Relaxed surfaces of Co3Ru (P-6m2)

Miller indices refer to the conventional cell with roughly a = 2.6 Å, c = 8.1 Å. A slab's termination, or an adsorbate's site, needn't be the most stable one. Unless it was free, the lattice is the bulk crystal's, which may come from another functional.

A (0001) slab (6 Co and 2 Ru atoms, net moment 0.2 μB), relaxed in RPBE with the first 4 atoms held:
8
Lattice="2.6106 0 0 -1.3053 2.2609 0 0 0 28.6586" pbc="T T F"
Co 1.305 0.754 6.002
Co 0 0 7.923
Co 1.305 0.754 9.944
Ru 0 0 12.034
Co 1.305 0.754 14.124
Co 0 0 16.116
Co 1.305 0.754 18.116
Ru 0 0 20.169

A (0001) slab with H added as an adsorbate (42 Co, 1 H and 14 Ru atoms, net moment 0.3 μB), relaxed in RPBE with the first 28 atoms held:
57
Lattice="-1.3053 6.7827 0 -6.5266 2.2609 0 0 0 28.6586" pbc="T T F"
Ru 0 0 5.99
Ru -3.916 2.261 5.99
Ru -1.305 2.261 5.99
Ru -5.221 4.522 5.99
Ru -2.611 4.522 5.99
Ru -6.527 6.783 5.99
Ru -3.916 6.783 5.99
Co -1.305 0.754 8.042
Co -5.221 3.015 8.042
Co -2.611 3.015 8.042
Co -6.527 5.275 8.042
Co -3.916 5.275 8.042
Co -1.305 5.275 8.042
Co -5.221 7.536 8.042
Co 0 0 10.042
Co -3.916 2.261 10.042
Co -1.305 2.261 10.042
Co -5.221 4.522 10.042
Co -2.611 4.522 10.042
Co -6.527 6.783 10.042
Co -3.916 6.783 10.042
Co -1.305 0.754 12.034
Co -5.221 3.015 12.034
Co -2.611 3.015 12.034
Co -6.527 5.275 12.034
Co -3.916 5.275 12.034
Co -1.305 5.275 12.034
Co -5.221 7.536 12.034
Ru -6.526 2.261 14.125
Ru -3.916 2.261 14.123
Ru -1.306 2.261 14.125
Ru -5.221 4.521 14.123
Ru -2.611 4.522 14.123
Ru -6.527 6.783 14.123
Ru -3.916 6.782 14.125
Co -1.305 0.754 16.208
Co -5.222 3.015 16.211
Co -2.61 3.014 16.211
Co -6.528 5.274 16.206
Co -3.916 5.276 16.211
Co -1.306 5.277 16.206
Co -5.219 7.535 16.206
Co -6.519 2.266 18.231
Co -3.916 2.255 18.232
Co -1.314 2.265 18.231
Co -5.226 4.525 18.232
Co -2.605 4.524 18.232
Co -6.527 6.783 18.222
Co -3.915 6.773 18.231
Co -1.305 0.754 20.138
Co -6.545 5.28 20.143
Co -1.292 5.289 20.143
Co -5.216 7.518 20.143
Co -5.226 3.018 20.178
Co -2.612 3.009 20.178
Co -3.911 5.277 20.178
H -3.916 3.768 21.079

A (0001) slab with H added as an adsorbate (42 Co, 1 H and 14 Ru atoms, net moment 0.3 μB), relaxed in RPBE with the first 28 atoms held:
57
Lattice="-1.3053 6.7827 0 -6.5266 2.2609 0 0 0 28.6586" pbc="T T F"
Ru 0 0 5.99
Ru -3.916 2.261 5.99
Ru -1.305 2.261 5.99
Ru -5.221 4.522 5.99
Ru -2.611 4.522 5.99
Ru -6.527 6.783 5.99
Ru -3.916 6.783 5.99
Co -1.305 0.754 8.042
Co -5.221 3.015 8.042
Co -2.611 3.015 8.042
Co -6.527 5.275 8.042
Co -3.916 5.275 8.042
Co -1.305 5.275 8.042
Co -5.221 7.536 8.042
Co 0 0 10.042
Co -3.916 2.261 10.042
Co -1.305 2.261 10.042
Co -5.221 4.522 10.042
Co -2.611 4.522 10.042
Co -6.527 6.783 10.042
Co -3.916 6.783 10.042
Co -1.305 0.754 12.034
Co -5.221 3.015 12.034
Co -2.611 3.015 12.034
Co -6.527 5.275 12.034
Co -3.916 5.275 12.034
Co -1.305 5.275 12.034
Co -5.221 7.536 12.034
Ru 0 0 14.123
Ru -3.917 2.261 14.124
Ru -1.304 2.26 14.124
Ru -5.221 4.522 14.126
Ru -2.61 4.523 14.124
Ru -6.526 6.782 14.126
Ru -3.917 6.783 14.126
Co -1.307 0.755 16.212
Co -5.219 3.015 16.212
Co -2.611 3.015 16.205
Co -6.526 5.275 16.212
Co -3.916 5.276 16.212
Co -1.306 5.273 16.212
Co -5.221 7.536 16.212
Co 0 0 18.223
Co -3.918 2.266 18.231
Co -1.309 2.257 18.231
Co -5.217 4.521 18.233
Co -2.605 4.521 18.231
Co -6.53 6.779 18.233
Co -3.917 6.787 18.233
Co -2.611 3.015 20.136
Co -6.534 5.295 20.144
Co -3.93 5.259 20.144
Co -5.201 7.532 20.144
Co -1.301 0.756 20.181
Co -5.222 3.009 20.181
Co -1.309 5.279 20.181
H 0 0 21.109

A (0001) slab with H added as an adsorbate (42 Co, 1 H and 14 Ru atoms, net moment 0.6 μB), relaxed in RPBE with the first 28 atoms held:
57
Lattice="-1.3053 6.7827 0 -6.5266 2.2609 0 0 0 28.6586" pbc="T T F"
Co -1.305 0.754 6.002
Co -5.221 3.015 6.002
Co -2.611 3.015 6.002
Co -6.527 5.275 6.002
Co -3.916 5.275 6.002
Co -1.305 5.275 6.002
Co -5.221 7.536 6.002
Co 0 0 7.923
Co -3.916 2.261 7.923
Co -1.305 2.261 7.923
Co -5.221 4.522 7.923
Co -2.611 4.522 7.923
Co -6.527 6.783 7.923
Co -3.916 6.783 7.923
Co -1.305 0.754 9.944
Co -5.221 3.015 9.944
Co -2.611 3.015 9.944
Co -6.527 5.275 9.944
Co -3.916 5.275 9.944
Co -1.305 5.275 9.944
Co -5.221 7.536 9.944
Ru 0 0 12.034
Ru -3.916 2.261 12.034
Ru -1.305 2.261 12.034
Ru -5.221 4.522 12.034
Ru -2.611 4.522 12.034
Ru -6.527 6.783 12.034
Ru -3.916 6.783 12.034
Co -1.307 0.754 14.128
Co -5.221 3.012 14.126
Co -2.611 3.013 14.128
Co -6.529 5.276 14.126
Co -3.914 5.277 14.126
Co -1.305 5.275 14.126
Co -5.22 7.537 14.128
Co -0.004 0.002 16.116
Co -3.918 2.262 16.123
Co -1.303 2.262 16.123
Co -5.221 4.522 16.107
Co -2.61 4.518 16.116
Co -6.524 6.785 16.116
Co -3.917 6.78 16.123
Co -1.311 0.757 18.136
Co -5.232 3.023 18.104
Co -2.61 3.008 18.136
Co -6.514 5.28 18.104
Co -3.918 5.262 18.104
Co -1.305 5.275 18.106
Co -5.216 7.54 18.136
Ru -3.938 2.28 20.201
Ru -1.278 2.271 20.201
Ru -5.221 4.522 20.161
Ru -2.608 4.528 20.158
Ru -6.533 6.782 20.158
Ru -3.921 6.754 20.201
Ru -7.828 9.038 20.158
H -2.611 1.507 21.32

A (0001) slab with O added as an adsorbate (42 Co, 1 O and 14 Ru atoms, net moment 0.8 μB), relaxed in RPBE with the first 28 atoms held:
57
Lattice="-1.3053 6.7827 0 -6.5266 2.2609 0 0 0 28.6586" pbc="T T F"
Ru 0 0 5.99
Ru -3.916 2.261 5.99
Ru -1.305 2.261 5.99
Ru -5.221 4.522 5.99
Ru -2.611 4.522 5.99
Ru -6.527 6.783 5.99
Ru -3.916 6.783 5.99
Co -1.305 0.754 8.042
Co -5.221 3.015 8.042
Co -2.611 3.015 8.042
Co -6.527 5.275 8.042
Co -3.916 5.275 8.042
Co -1.305 5.275 8.042
Co -5.221 7.536 8.042
Co 0 0 10.042
Co -3.916 2.261 10.042
Co -1.305 2.261 10.042
Co -5.221 4.522 10.042
Co -2.611 4.522 10.042
Co -6.527 6.783 10.042
Co -3.916 6.783 10.042
Co -1.305 0.754 12.034
Co -5.221 3.015 12.034
Co -2.611 3.015 12.034
Co -6.527 5.275 12.034
Co -3.916 5.275 12.034
Co -1.305 5.275 12.034
Co -5.221 7.536 12.034
Ru 0 0 14.127
Ru -3.917 2.261 14.124
Ru -1.305 2.26 14.124
Ru -5.222 4.521 14.127
Ru -2.61 4.522 14.124
Ru -6.527 6.783 14.127
Ru -3.915 6.782 14.127
Co -1.306 0.755 16.216
Co -5.22 3.014 16.216
Co -2.611 3.015 16.209
Co -6.528 5.279 16.214
Co -3.918 5.273 16.214
Co -1.306 5.274 16.216
Co -5.218 7.535 16.214
Co 0 0 18.22
Co -3.922 2.264 18.232
Co -1.305 2.254 18.232
Co -5.231 4.512 18.231
Co -2.605 4.525 18.232
Co -6.531 6.796 18.231
Co -3.902 6.779 18.231
Co -2.611 3.015 20.128
Co -3.965 5.235 20.131
Co -6.537 5.338 20.131
Co -5.162 7.514 20.131
Co -1.338 0.785 20.23
Co -5.178 3.027 20.23
Co -1.316 5.231 20.23
O 0 0 21.289

A (0001) slab with O added as an adsorbate (42 Co, 1 O and 14 Ru atoms, net moment 0.7 μB), relaxed in RPBE with the first 28 atoms held:
57
Lattice="-1.3053 6.7827 0 -6.5266 2.2609 0 0 0 28.6586" pbc="T T F"
Ru 0 0 5.99
Ru -3.916 2.261 5.99
Ru -1.305 2.261 5.99
Ru -5.221 4.522 5.99
Ru -2.611 4.522 5.99
Ru -6.527 6.783 5.99
Ru -3.916 6.783 5.99
Co -1.305 0.754 8.042
Co -5.221 3.015 8.042
Co -2.611 3.015 8.042
Co -6.527 5.275 8.042
Co -3.916 5.275 8.042
Co -1.305 5.275 8.042
Co -5.221 7.536 8.042
Co 0 0 10.042
Co -3.916 2.261 10.042
Co -1.305 2.261 10.042
Co -5.221 4.522 10.042
Co -2.611 4.522 10.042
Co -6.527 6.783 10.042
Co -3.916 6.783 10.042
Co -1.305 0.754 12.034
Co -5.221 3.015 12.034
Co -2.611 3.015 12.034
Co -6.527 5.275 12.034
Co -3.916 5.275 12.034
Co -1.305 5.275 12.034
Co -5.221 7.536 12.034
Ru -6.526 2.262 14.127
Ru -3.916 2.262 14.127
Ru -1.307 2.261 14.127
Ru -5.22 4.521 14.127
Ru -2.612 4.521 14.127
Ru -6.527 6.783 14.133
Ru -3.916 6.781 14.127
Co -1.305 0.754 16.213
Co -5.222 3.017 16.223
Co -2.613 3.013 16.223
Co -6.527 5.269 16.218
Co -3.914 5.274 16.223
Co -1.311 5.278 16.218
Co -5.216 7.539 16.218
Co -6.514 2.28 18.207
Co -1.328 2.262 18.207
Co -6.527 6.783 18.192
Co -3.906 6.762 18.207
Co -3.92 2.26 18.252
Co -5.22 4.526 18.252
Co -2.608 4.519 18.252
Co -1.305 0.754 20.123
Co -6.575 5.292 20.111
Co -1.267 5.309 20.111
Co -5.212 7.486 20.111
Co -5.266 3.003 20.251
Co -2.579 2.981 20.251
Co -3.903 5.32 20.251
O -3.916 3.768 21.319

A (0001) slab with O added as an adsorbate (42 Co, 1 O and 14 Ru atoms, net moment 0.3 μB), relaxed in RPBE with the first 28 atoms held:
57
Lattice="-1.3053 6.7827 0 -6.5266 2.2609 0 0 0 28.6586" pbc="T T F"
Co -1.305 0.754 6.002
Co -5.221 3.015 6.002
Co -2.611 3.015 6.002
Co -6.527 5.275 6.002
Co -3.916 5.275 6.002
Co -1.305 5.275 6.002
Co -5.221 7.536 6.002
Co 0 0 7.923
Co -3.916 2.261 7.923
Co -1.305 2.261 7.923
Co -5.221 4.522 7.923
Co -2.611 4.522 7.923
Co -6.527 6.783 7.923
Co -3.916 6.783 7.923
Co -1.305 0.754 9.944
Co -5.221 3.015 9.944
Co -2.611 3.015 9.944
Co -6.527 5.275 9.944
Co -3.916 5.275 9.944
Co -1.305 5.275 9.944
Co -5.221 7.536 9.944
Ru 0 0 12.034
Ru -3.916 2.261 12.034
Ru -1.305 2.261 12.034
Ru -5.221 4.522 12.034
Ru -2.611 4.522 12.034
Ru -6.527 6.783 12.034
Ru -3.916 6.783 12.034
Co -1.305 0.754 14.127
Co -5.221 3.015 14.125
Co -2.611 3.014 14.125
Co -6.526 5.276 14.124
Co -3.915 5.275 14.125
Co -1.306 5.274 14.124
Co -5.222 7.537 14.124
Co -3.916 2.261 16.114
Co -1.302 2.258 16.116
Co -5.221 4.522 16.114
Co -2.61 4.522 16.114
Co -6.527 6.783 16.117
Co -3.915 6.787 16.116
Co -1.309 6.781 16.116
Co -1.305 0.754 18.12
Co -5.24 3.014 18.117
Co -2.601 2.998 18.117
Co -6.526 5.275 18.119
Co -3.907 5.292 18.117
Co -1.306 5.275 18.119
Co -5.221 7.537 18.119
Ru -3.948 2.286 20.134
Ru -5.184 4.537 20.134
Ru -2.616 4.482 20.134
Ru -6.527 6.783 20.181
Ru -1.285 2.33 20.256
Ru -3.986 6.766 20.256
Ru -7.782 8.991 20.256
O -1.305 0.754 21.486

A (0001) slab with C added as an adsorbate (1 C, 42 Co and 14 Ru atoms, net moment 0.6 μB), relaxed in RPBE with the first 28 atoms held:
57
Lattice="-1.3053 6.7827 0 -6.5266 2.2609 0 0 0 28.6586" pbc="T T F"
Co -1.305 0.754 6.002
Co -5.221 3.015 6.002
Co -2.611 3.015 6.002
Co -6.527 5.275 6.002
Co -3.916 5.275 6.002
Co -1.305 5.275 6.002
Co -5.221 7.536 6.002
Co 0 0 7.923
Co -3.916 2.261 7.923
Co -1.305 2.261 7.923
Co -5.221 4.522 7.923
Co -2.611 4.522 7.923
Co -6.527 6.783 7.923
Co -3.916 6.783 7.923
Co -1.305 0.754 9.944
Co -5.221 3.015 9.944
Co -2.611 3.015 9.944
Co -6.527 5.275 9.944
Co -3.916 5.275 9.944
Co -1.305 5.275 9.944
Co -5.221 7.536 9.944
Ru 0 0 12.034
Ru -3.916 2.261 12.034
Ru -1.305 2.261 12.034
Ru -5.221 4.522 12.034
Ru -2.611 4.522 12.034
Ru -6.527 6.783 12.034
Ru -3.916 6.783 12.034
Co -1.305 0.754 14.136
Co -5.223 3.014 14.125
Co -2.609 3.013 14.125
Co -6.527 5.276 14.123
Co -3.916 5.277 14.125
Co -1.305 5.276 14.123
Co -5.221 7.536 14.123
Co -3.915 2.262 16.109
Co -1.302 2.26 16.125
Co -5.221 4.52 16.109
Co -2.612 4.522 16.109
Co -6.527 6.783 16.114
Co -3.917 6.786 16.125
Co -1.307 6.78 16.125
Co -1.305 0.754 18.141
Co -5.225 3.019 18.111
Co -2.612 3.009 18.111
Co -6.509 5.277 18.111
Co -3.91 5.277 18.111
Co -1.313 5.26 18.111
Co -5.231 7.551 18.111
Ru -3.919 2.282 20.143
Ru -5.202 4.514 20.143
Ru -2.627 4.509 20.143
Ru -1.29 2.348 20.248
Ru -6.527 6.783 20.179
Ru -3.999 6.752 20.248
Ru -7.764 8.987 20.248
C -1.305 0.754 21.327

A (0001) slab with CH3 added as an adsorbate (1 C, 42 Co, 3 H and 14 Ru atoms, net moment 0.2 μB), relaxed in RPBE with the first 28 atoms held:
60
Lattice="-1.3053 6.7827 0 -6.5266 2.2609 0 0 0 28.6586" pbc="T T F"
Ru 0 0 5.99
Ru -3.916 2.261 5.99
Ru -1.305 2.261 5.99
Ru -5.221 4.522 5.99
Ru -2.611 4.522 5.99
Ru -6.527 6.783 5.99
Ru -3.916 6.783 5.99
Co -1.305 0.754 8.042
Co -5.221 3.015 8.042
Co -2.611 3.015 8.042
Co -6.527 5.275 8.042
Co -3.916 5.275 8.042
Co -1.305 5.275 8.042
Co -5.221 7.536 8.042
Co 0 0 10.042
Co -3.916 2.261 10.042
Co -1.305 2.261 10.042
Co -5.221 4.522 10.042
Co -2.611 4.522 10.042
Co -6.527 6.783 10.042
Co -3.916 6.783 10.042
Co -1.305 0.754 12.034
Co -5.221 3.015 12.034
Co -2.611 3.015 12.034
Co -6.527 5.275 12.034
Co -3.916 5.275 12.034
Co -1.305 5.275 12.034
Co -5.221 7.536 12.034
Ru -6.526 2.261 14.124
Ru -3.917 2.261 14.125
Ru -1.305 2.261 14.124
Ru -5.221 4.522 14.124
Ru -2.61 4.522 14.126
Ru -6.526 6.781 14.125
Ru -3.914 6.784 14.125
Co -1.303 0.754 16.215
Co -5.221 3.015 16.215
Co -2.611 3.009 16.209
Co -6.525 5.275 16.215
Co -3.919 5.279 16.209
Co -1.299 5.277 16.209
Co -5.22 7.536 16.21
Co -6.526 2.261 18.243
Co -3.938 2.265 18.231
Co -1.304 2.262 18.243
Co -5.219 4.522 18.243
Co -2.609 4.522 18.208
Co -6.517 6.761 18.231
Co -3.899 6.801 18.231
Co -2.658 3.033 20.126
Co -1.295 5.224 20.126
Co -3.873 5.309 20.126
Co -5.219 7.536 20.136
Co -1.282 0.77 20.204
Co -5.244 3.024 20.204
Co -6.521 5.251 20.203
C -6.524 3.769 21.804
H -0.889 1.002 22.247
H -5.636 3.255 22.244
H -6.519 4.8 22.236

A (0001) slab with CH3 added as an adsorbate (1 C, 42 Co, 3 H and 14 Ru atoms, net moment 1.3 μB), relaxed in RPBE with the first 28 atoms held:
60
Lattice="-1.3053 6.7827 0 -6.5266 2.2609 0 0 0 28.6586" pbc="T T F"
Co -1.305 0.754 6.002
Co -5.221 3.015 6.002
Co -2.611 3.015 6.002
Co -6.527 5.275 6.002
Co -3.916 5.275 6.002
Co -1.305 5.275 6.002
Co -5.221 7.536 6.002
Co 0 0 7.923
Co -3.916 2.261 7.923
Co -1.305 2.261 7.923
Co -5.221 4.522 7.923
Co -2.611 4.522 7.923
Co -6.527 6.783 7.923
Co -3.916 6.783 7.923
Co -1.305 0.754 9.944
Co -5.221 3.015 9.944
Co -2.611 3.015 9.944
Co -6.527 5.275 9.944
Co -3.916 5.275 9.944
Co -1.305 5.275 9.944
Co -5.221 7.536 9.944
Ru 0 0 12.034
Ru -3.916 2.261 12.034
Ru -1.305 2.261 12.034
Ru -5.221 4.522 12.034
Ru -2.611 4.522 12.034
Ru -6.527 6.783 12.034
Ru -3.916 6.783 12.034
Co -1.308 0.755 14.128
Co -5.221 3.012 14.124
Co -2.611 3.011 14.128
Co -6.528 5.276 14.124
Co -3.914 5.276 14.124
Co -1.305 5.275 14.125
Co -5.218 7.538 14.128
Co -0.005 0.003 16.115
Co -3.918 2.262 16.127
Co -1.303 2.263 16.127
Co -5.221 4.522 16.107
Co -2.611 4.516 16.115
Co -6.521 6.785 16.115
Co -3.916 6.78 16.127
Co -1.315 0.76 18.134
Co -5.231 3.024 18.104
Co -2.611 3.003 18.134
Co -6.514 5.279 18.104
Co -3.92 5.262 18.104
Co -1.305 5.275 18.1
Co -5.211 7.542 18.134
Ru -5.221 4.522 20.14
Ru -2.613 4.549 20.134
Ru -6.549 6.767 20.134
Ru -7.807 9.032 20.134
Ru -3.929 2.273 20.22
Ru -1.289 2.266 20.22
Ru -3.92 6.766 20.22
C -2.611 1.507 21.994
H -3.501 2.021 22.421
H -1.721 2.022 22.421
H -3.916 7.262 22.421

A (0001) slab with CO added as an adsorbate (1 C, 42 Co, 1 O and 14 Ru atoms, net moment 0.4 μB), relaxed in RPBE with the first 28 atoms held:
58
Lattice="-1.3053 6.7827 0 -6.5266 2.2609 0 0 0 28.6586" pbc="T T F"
Co -1.305 0.754 6.002
Co -5.221 3.015 6.002
Co -2.611 3.015 6.002
Co -6.527 5.275 6.002
Co -3.916 5.275 6.002
Co -1.305 5.275 6.002
Co -5.221 7.536 6.002
Co 0 0 7.923
Co -3.916 2.261 7.923
Co -1.305 2.261 7.923
Co -5.221 4.522 7.923
Co -2.611 4.522 7.923
Co -6.527 6.783 7.923
Co -3.916 6.783 7.923
Co -1.305 0.754 9.944
Co -5.221 3.015 9.944
Co -2.611 3.015 9.944
Co -6.527 5.275 9.944
Co -3.916 5.275 9.944
Co -1.305 5.275 9.944
Co -5.221 7.536 9.944
Ru 0 0 12.034
Ru -3.916 2.261 12.034
Ru -1.305 2.261 12.034
Ru -5.221 4.522 12.034
Ru -2.611 4.522 12.034
Ru -6.527 6.783 12.034
Ru -3.916 6.783 12.034
Co -1.305 0.754 14.124
Co -5.221 3.015 14.128
Co -2.609 3.014 14.128
Co -6.526 5.277 14.128
Co -3.916 5.276 14.124
Co -1.307 5.276 14.128
Co -5.221 7.537 14.124
Co -0.005 0.012 16.12
Co -3.923 2.252 16.12
Co -1.302 2.257 16.122
Co -5.209 4.522 16.12
Co -2.616 4.523 16.122
Co -6.524 6.789 16.122
Co -3.916 6.784 16.115
Co -1.325 0.747 18.121
Co -5.221 3.016 18.125
Co -2.614 3.007 18.112
Co -6.517 5.278 18.112
Co -3.913 5.299 18.121
Co -1.311 5.285 18.112
Co -5.203 7.525 18.121
Ru -1.312 2.263 20.146
Ru -2.606 4.529 20.146
Ru -6.524 6.777 20.146
Ru -0.002 0.004 20.154
Ru -3.916 2.259 20.155
Ru -5.218 4.524 20.155
Ru -3.915 6.784 20.62
C -3.916 6.779 22.484
O -3.915 6.776 23.648

A (0001) slab with CO added as an adsorbate (1 C, 42 Co, 1 O and 14 Ru atoms, net moment 0.3 μB), relaxed in RPBE with the first 28 atoms held:
58
Lattice="-1.3053 6.7827 0 -6.5266 2.2609 0 0 0 28.6586" pbc="T T F"
Ru 0 0 5.99
Ru -3.916 2.261 5.99
Ru -1.305 2.261 5.99
Ru -5.221 4.522 5.99
Ru -2.611 4.522 5.99
Ru -6.527 6.783 5.99
Ru -3.916 6.783 5.99
Co -1.305 0.754 8.042
Co -5.221 3.015 8.042
Co -2.611 3.015 8.042
Co -6.527 5.275 8.042
Co -3.916 5.275 8.042
Co -1.305 5.275 8.042
Co -5.221 7.536 8.042
Co 0 0 10.042
Co -3.916 2.261 10.042
Co -1.305 2.261 10.042
Co -5.221 4.522 10.042
Co -2.611 4.522 10.042
Co -6.527 6.783 10.042
Co -3.916 6.783 10.042
Co -1.305 0.754 12.034
Co -5.221 3.015 12.034
Co -2.611 3.015 12.034
Co -6.527 5.275 12.034
Co -3.916 5.275 12.034
Co -1.305 5.275 12.034
Co -5.221 7.536 12.034
Ru 0 0 14.131
Ru -3.916 2.261 14.131
Ru -1.306 2.261 14.126
Ru -5.221 4.521 14.131
Ru -2.61 4.523 14.126
Ru -6.526 6.782 14.126
Ru -3.916 6.783 14.123
Co -1.308 0.75 16.218
Co -5.221 3.015 16.222
Co -2.609 3.014 16.218
Co -6.527 5.277 16.218
Co -3.917 5.279 16.218
Co -1.307 5.274 16.218
Co -5.217 7.535 16.218
Co -6.52 2.267 18.241
Co -3.925 2.263 18.241
Co -1.315 2.263 18.235
Co -5.219 4.513 18.241
Co -2.604 4.529 18.235
Co -6.523 6.773 18.235
Co -3.916 6.783 18.245
Co -1.307 0.753 20.157
Co -2.607 3.013 20.15
Co -6.528 5.279 20.15
Co -3.916 5.278 20.157
Co -1.308 5.272 20.15
Co -5.22 7.535 20.157
Co -5.221 3.015 20.272
C -5.221 3.015 22.031
O -5.221 3.015 23.197

A (0001) slab (42 Co and 14 Ru atoms, net moment 0.6 μB), relaxed in RPBE with the first 28 atoms held:
56
Lattice="-1.3053 6.7827 0 -6.5266 2.2609 0 0 0 28.6586" pbc="T T F"
Co -1.305 0.754 6.002
Co -5.221 3.015 6.002
Co -2.611 3.015 6.002
Co -6.527 5.275 6.002
Co -3.916 5.275 6.002
Co -1.305 5.275 6.002
Co -5.221 7.536 6.002
Co 0 0 7.923
Co -3.916 2.261 7.923
Co -1.305 2.261 7.923
Co -5.221 4.522 7.923
Co -2.611 4.522 7.923
Co -6.527 6.783 7.923
Co -3.916 6.783 7.923
Co -1.305 0.754 9.944
Co -5.221 3.015 9.944
Co -2.611 3.015 9.944
Co -6.527 5.275 9.944
Co -3.916 5.275 9.944
Co -1.305 5.275 9.944
Co -5.221 7.536 9.944
Ru 0 0 12.034
Ru -3.916 2.261 12.034
Ru -1.305 2.261 12.034
Ru -5.221 4.522 12.034
Ru -2.611 4.522 12.034
Ru -6.527 6.783 12.034
Ru -3.916 6.783 12.034
Co -1.305 0.754 14.125
Co -5.221 3.015 14.125
Co -2.611 3.015 14.125
Co -6.527 5.275 14.125
Co -3.916 5.275 14.125
Co -1.305 5.275 14.125
Co -5.221 7.536 14.125
Co 0 0 16.115
Co -3.916 2.261 16.115
Co -1.305 2.261 16.115
Co -5.221 4.522 16.115
Co -2.611 4.522 16.115
Co -6.527 6.783 16.115
Co -3.916 6.783 16.115
Co -1.306 0.754 18.117
Co -5.221 3.015 18.116
Co -2.611 3.015 18.116
Co -6.526 5.276 18.116
Co -3.916 5.276 18.117
Co -1.305 5.276 18.116
Co -5.221 7.536 18.117
Ru 0 0 20.168
Ru -3.916 2.261 20.168
Ru -1.305 2.261 20.168
Ru -5.221 4.522 20.168
Ru -2.61 4.522 20.168
Ru -6.527 6.783 20.168
Ru -3.916 6.783 20.169
